Relaxed surfaces of ZrCuGe (Pnma)

Miller indices refer to the conventional cell with roughly a = 6.6 Å, b = 4.0 Å, c = 7.4 Å. A slab's termination, or an adsorbate's site, needn't be the most stable one. Unless it was free, the lattice is the bulk crystal's, which may come from another functional.

A (210) slab with Cl added as an adsorbate (1 Cl, 12 Cu, 12 Ge and 12 Zr atoms), relaxed in r2SCAN with the first 18 atoms held:
37
Lattice="7.3675 0 0 0 10.3451 0 0 0 21.63" pbc="T T F"
Ge 6.517 2.412 6.279
Ge 4.534 7.585 6.279
Zr 5.182 4.902 6.597
Zr 5.869 10.075 6.597
Cu 4.156 1.89 6.94
Cu 6.895 7.062 6.94
Cu 0.47 4.337 7.173
Cu 3.214 9.509 7.173
Zr 1.402 1.436 7.587
Ge 2.862 3.842 7.564
Zr 2.282 6.608 7.587
Ge 0.822 9.015 7.564
Ge 4.48 0.366 8.874
Ge 6.571 5.539 8.874
Zr 5.927 2.832 9.069
Zr 5.124 8.004 9.069
Cu 4.151 4.974 9.404
Cu 6.9 10.147 9.404
Cu 3.199 2.248 9.727
Cu 0.476 7.447 9.703
Zr 1.455 4.419 10.081
Zr 2.243 9.606 10.077
Ge 2.891 6.9 10.241
Ge 0.789 1.698 10.264
Ge 4.436 3.453 11.517
Zr 5.965 5.832 11.54
Ge 6.534 8.534 11.518
Zr 5.114 0.666 11.588
Cu 6.858 3.152 11.833
Cu 4.168 8.061 11.971
Cu 3.233 5.415 12.2
Cu 0.606 10.316 12.18
Zr 2.171 2.318 12.505
Zr 1.511 7.519 12.526
Ge 0.89 4.892 12.865
Ge 2.935 9.99 12.864
Cl 6.721 1.41 13.598

A (210) slab with Cl added as an adsorbate (1 Cl, 12 Cu, 12 Ge and 12 Zr atoms), relaxed in r2SCAN with the first 18 atoms held:
37
Lattice="7.3675 0 0 0 10.3451 0 0 0 21.63" pbc="T T F"
Ge 6.517 2.412 6.279
Ge 4.534 7.585 6.279
Zr 5.182 4.902 6.597
Zr 5.869 10.075 6.597
Cu 4.156 1.89 6.94
Cu 6.895 7.062 6.94
Cu 0.47 4.337 7.173
Cu 3.214 9.509 7.173
Zr 1.402 1.436 7.587
Ge 2.862 3.842 7.564
Zr 2.282 6.608 7.587
Ge 0.822 9.015 7.564
Ge 4.48 0.366 8.874
Ge 6.571 5.539 8.874
Zr 5.927 2.832 9.069
Zr 5.124 8.004 9.069
Cu 4.151 4.974 9.404
Cu 6.9 10.147 9.404
Cu 3.218 2.272 9.723
Cu 0.476 7.441 9.756
Zr 1.436 4.397 10.026
Zr 2.238 9.593 10.045
Ge 0.797 1.708 10.247
Ge 2.881 6.895 10.286
Zr 5.115 0.648 11.533
Zr 5.931 5.823 11.542
Ge 4.492 3.418 11.556
Ge 6.562 8.575 11.587
Cu 6.88 2.898 11.94
Cu 4.125 8.116 11.955
Cu 0.483 0.205 12.184
Cu 3.165 5.365 12.179
Zr 2.176 2.366 12.532
Ge 0.812 4.812 12.786
Zr 1.455 7.526 12.833
Ge 2.864 10.075 12.773
Cl 1.13 7.832 15.146

A (210) slab with OH added as an adsorbate (12 Cu, 12 Ge, 1 H, 1 O and 12 Zr atoms), relaxed in r2SCAN with the first 18 atoms held:
38
Lattice="7.3675 0 0 0 10.3451 0 0 0 21.63" pbc="T T F"
Ge 6.517 2.412 6.279
Ge 4.534 7.585 6.279
Zr 5.182 4.902 6.597
Zr 5.869 10.075 6.597
Cu 4.156 1.89 6.94
Cu 6.895 7.062 6.94
Cu 0.47 4.337 7.173
Cu 3.214 9.509 7.173
Zr 1.402 1.436 7.587
Ge 2.862 3.842 7.564
Zr 2.282 6.608 7.587
Ge 0.822 9.015 7.564
Ge 4.48 0.366 8.874
Ge 6.571 5.539 8.874
Zr 5.927 2.832 9.069
Zr 5.124 8.004 9.069
Cu 4.151 4.974 9.404
Cu 6.9 10.147 9.404
Cu 3.218 2.274 9.72
Cu 0.475 7.444 9.754
Zr 1.435 4.395 10.024
Zr 2.239 9.595 10.047
Ge 0.795 1.708 10.244
Ge 2.882 6.897 10.288
Zr 5.117 0.648 11.53
Zr 5.931 5.825 11.542
Ge 4.495 3.418 11.554
Ge 6.56 8.575 11.595
Cu 6.878 2.893 11.944
Cu 4.122 8.117 11.96
Cu 0.482 0.21 12.186
Cu 3.165 5.363 12.18
Zr 2.174 2.374 12.522
Ge 0.814 4.809 12.783
Ge 2.868 10.085 12.774
Zr 1.448 7.544 12.887
O 1.193 7.784 14.76
H 1.137 7.99 15.69

A (210) slab with OH added as an adsorbate (12 Cu, 12 Ge, 1 H, 1 O and 12 Zr atoms), relaxed in r2SCAN with the first 18 atoms held:
38
Lattice="7.3675 0 0 0 10.3451 0 0 0 21.63" pbc="T T F"
Ge 6.517 2.412 6.279
Ge 4.534 7.585 6.279
Zr 5.182 4.902 6.597
Zr 5.869 10.075 6.597
Cu 4.156 1.89 6.94
Cu 6.895 7.062 6.94
Cu 0.47 4.337 7.173
Cu 3.214 9.509 7.173
Zr 1.402 1.436 7.587
Ge 2.862 3.842 7.564
Zr 2.282 6.608 7.587
Ge 0.822 9.015 7.564
Ge 4.48 0.366 8.874
Ge 6.571 5.539 8.874
Zr 5.927 2.832 9.069
Zr 5.124 8.004 9.069
Cu 4.151 4.974 9.404
Cu 6.9 10.147 9.404
Cu 3.203 2.254 9.713
Cu 0.48 7.442 9.703
Zr 1.454 4.425 10.084
Zr 2.235 9.606 10.086
Ge 2.894 6.899 10.247
Ge 0.791 1.703 10.262
Ge 4.452 3.467 11.503
Zr 5.98 5.823 11.542
Ge 6.544 8.524 11.518
Zr 5.136 0.672 11.604
Cu 6.87 3.135 11.866
Cu 4.168 8.07 11.975
Cu 3.238 5.414 12.21
Cu 0.597 10.329 12.213
Zr 2.216 2.328 12.481
Zr 1.509 7.507 12.522
Ge 0.897 4.864 12.9
Ge 2.931 10.004 12.89
O 6.587 1.301 13.078
H 6.399 1.344 14.021

A (210) slab (12 Cu, 12 Ge and 12 Zr atoms), relaxed in r2SCAN with the first 18 atoms held:
36
Lattice="7.3675 0 0 0 10.3451 0 0 0 21.63" pbc="T T F"
Ge 6.517 2.412 6.279
Ge 4.534 7.585 6.279
Zr 5.182 4.902 6.597
Zr 5.869 10.075 6.597
Cu 4.156 1.89 6.94
Cu 6.895 7.062 6.94
Cu 0.47 4.337 7.173
Cu 3.214 9.509 7.173
Zr 1.402 1.436 7.587
Ge 2.862 3.842 7.564
Zr 2.282 6.608 7.587
Ge 0.822 9.015 7.564
Ge 4.48 0.366 8.874
Ge 6.571 5.539 8.874
Zr 5.927 2.832 9.069
Zr 5.124 8.004 9.069
Cu 4.151 4.974 9.404
Cu 6.9 10.147 9.404
Cu 3.219 2.278 9.729
Cu 0.467 7.452 9.725
Zr 1.438 4.422 10.06
Zr 2.245 9.594 10.06
Ge 0.798 1.713 10.254
Ge 2.886 6.885 10.255
Zr 5.088 0.648 11.543
Zr 5.962 5.821 11.543
Ge 4.507 3.411 11.567
Ge 6.545 8.584 11.566
Cu 6.898 2.909 11.958
Cu 4.155 8.082 11.958
Cu 0.477 0.189 12.186
Cu 3.207 5.362 12.188
Zr 2.188 2.347 12.531
Zr 1.495 7.52 12.531
Ge 0.848 4.837 12.85
Ge 2.835 10.009 12.85
